La4Hf3ZrGe4 (C2/m)

This crystal was derived from LaZrGe (I4/mmm; itself a constructed crystal) by replacing 75% of the Zr by Hf in an ordered pattern.

Method
Structure relaxed by r2SCAN in a DFT program. Relaxed separately: the hybrid HSE06, PBEsol and the machine-learned potential MACE-MPA-0.

Computing times, on virtual CPUs of a shared AMD EPYC server
Method | k-points | One run
r2SCAN | 5×5×5 | 3 min on 2 CPUs
PBEsol | 5×5×5 | 1.7 min on 1 CPU
HSE06 | 5×5×5 | 2.9 min on 16 CPUs
MACE-MPA-0 | n/a | under 1 s on 1 CPU
One run is the wall time to compute the 12-atom cell from scratch, at fixed geometry with those k-points, plus any analysis of its bands, orbitals and charges, which differs between methods.

HSE06 tends to make a metal's bands too wide and its moments too large, so a GGA is often nearer to measurement. The density of states is a broadened average over interpolated bands, and can be 20% or more from the value at the Fermi level itself.

Structure
{"space_group": "C2/m (No. 12)", "abc_angstrom": [6.066, 16.473, 6.068], "angles": [90, 90.51, 90], "sites": [["Ge", "8j", 0.2479, 0.3832, 0.2522], ["Hf", "2b", 0, 0.5, 0], ["Hf", "2c", 0, 0, 0.5], ["Hf", "2d", 0, 0.5, 0.5], ["Zr", "2a", 0, 0, 0], ["La", "8j", 0.2496, 0.178, 0.2495]]}

Properties
Property | r2SCAN | HSE06 | PBEsol | MACE-MPA-0
Formation energy (eV/atom) | −0.676 | −0.674 | −0.639 | −0.624
Volume per atom (Å³) | 25.27 | 25.44 | 24.16 | 25.42
Bulk modulus (GPa) | n/a | n/a | n/a | 56
Density of states within 0.4 eV of E_F (states/eV per atom) | 1.16 | 0.98 | 1.19 | n/a

It has no band gap in r2SCAN, and the states at the Fermi level are mainly La d and Hf d. It has none in HSE06 either.

Stability
At 0 K, r2SCAN finds it unstable, with imaginary vibration at the zone centre (down to 28i cm⁻¹).